Relaxed crystal structures

Ag2TeF6 (P42/mnm), relaxed in r2SCAN0:
{"group": "P4_2/mnm", "cell": {"a": 5.323, "c": 10.892}, "sites": [["Ag", "4e", 0, 0, 0.3357], ["Te", "2a", 0, 0, 0], ["F", "4f", 0.2737, 0.2737, 0], ["F", "8j", 0.3178, 0.3178, 0.3584]]}

Li2TiF6 (P42/mnm), relaxed in r2SCAN0:
{"group": "P4_2/mnm", "cell": {"a": 4.594, "c": 8.826}, "sites": [["Li", "4e", 0, 0, 0.3385], ["Ti", "2a", 0, 0, 0], ["F", "4f", 0.2869, 0.2869, 0], ["F", "8j", 0.306, 0.306, 0.3455]]}

Li2GeF6 (P42/mnm), relaxed in r2SCAN0:
{"group": "P4_2/mnm", "cell": {"a": 4.527, "c": 8.693}, "sites": [["Li", "4e", 0, 0, 0.3387], ["Ge", "2a", 0, 0, 0], ["F", "4f", 0.2797, 0.2797, 0], ["F", "8j", 0.3098, 0.3098, 0.3498]]}

LiF (Fm-3m), relaxed in r2SCAN0:
{"group": "Fm-3m", "cell": {"a": 3.959}, "sites": [["Li", "4a", 0, 0, 0], ["F", "4b", 0.5, 0.5, 0.5]]}

Li2PdF6 (P42/mnm), relaxed in r2SCAN0:
{"group": "P4_2/mnm", "cell": {"a": 4.586, "c": 8.924}, "sites": [["Li", "4e", 0, 0, 0.3366], ["Pd", "2a", 0, 0, 0], ["F", "4f", 0.2917, 0.2917, 0], ["F", "8j", 0.3069, 0.3069, 0.3411]]}

Na2SnF6 (P42/mnm), relaxed in r2SCAN0:
{"group": "P4_2/mnm", "cell": {"a": 5.015, "c": 10.012}, "sites": [["Na", "4e", 0, 0, 0.3365], ["Sn", "2a", 0, 0, 0], ["F", "4f", 0.2763, 0.2763, 0], ["F", "8j", 0.3139, 0.3139, 0.3555]]}

LiLuF4 (I41/a), relaxed in r2SCAN0:
{"group": "I4_1/a", "origin": 2, "cell": {"a": 5.086, "c": 10.487}, "sites": [["Li", "4a", 0, 0.25, 0.125], ["Lu", "4b", 0, 0.25, 0.625], ["F", "16f", 0.2172, 0.5843, 0.5441]]}
